Relaxed crystal structures

Sm3Pt8Ge3 (C2/m), relaxed in r2SCAN:
{"group": "C2/m", "cell": {"a": 16.044, "b": 4.389, "c": 8.795, "beta": 123.01}, "sites": [["Sm", "2a", 0, 0, 0], ["Sm", "4i", 0.2925, 0, 0.3262], ["Pt", "4i", 0.1164, 0, 0.3963], ["Pt", "4i", 0.1364, 0, 0.8439], ["Pt", "4i", 0.3502, 0, 0.7434], ["Pt", "4i", 0.4948, 0, 0.3158], ["Ge", "2c", 0, 0, 0.5], ["Ge", "4i", 0.3278, 0, 0.9935]]}

Dy2Pt9Ge3 (C2/c), relaxed in r2SCAN:
{"group": "C2/c", "cell": {"a": 13.406, "b": 7.776, "c": 10.052, "beta": 116.72}, "sites": [["Dy", "8f", 0.1688, 0.0851, 0.2515], ["Pt", "4e", 0, 0.3654, 0.25], ["Pt", "8f", 0.0598, 0.0832, 0.9248], ["Pt", "8f", 0.1058, 0.307, 0.7423], ["Pt", "8f", 0.1138, 0.4112, 0.0792], ["Pt", "8f", 0.2227, 0.4186, 0.4208], ["Ge", "4c", 0.25, 0.25, 0], ["Ge", "8f", 0.0899, 0.2286, 0.4974]]}

Pt3Cd2Ge (R-3m), relaxed in r2SCAN:
{"group": "R-3m", "cell": {"a": 5.543, "c": 11.612}, "sites": [["Pt", "9d", 0.5, 0, 0.5], ["Cd", "6c", 0, 0, 0.3769], ["Ge", "3a", 0, 0, 0]]}

SrPt3Ge (P4/nmm), relaxed in r2SCAN:
{"group": "P4/nmm", "origin": 2, "cell": {"a": 5.889, "c": 5.569}, "sites": [["Sr", "2a", 0.75, 0.25, 0], ["Pt", "2c", 0.25, 0.25, 0.1668], ["Pt", "4e", 0, 0, 0.5], ["Ge", "2c", 0.25, 0.25, 0.7452]]}
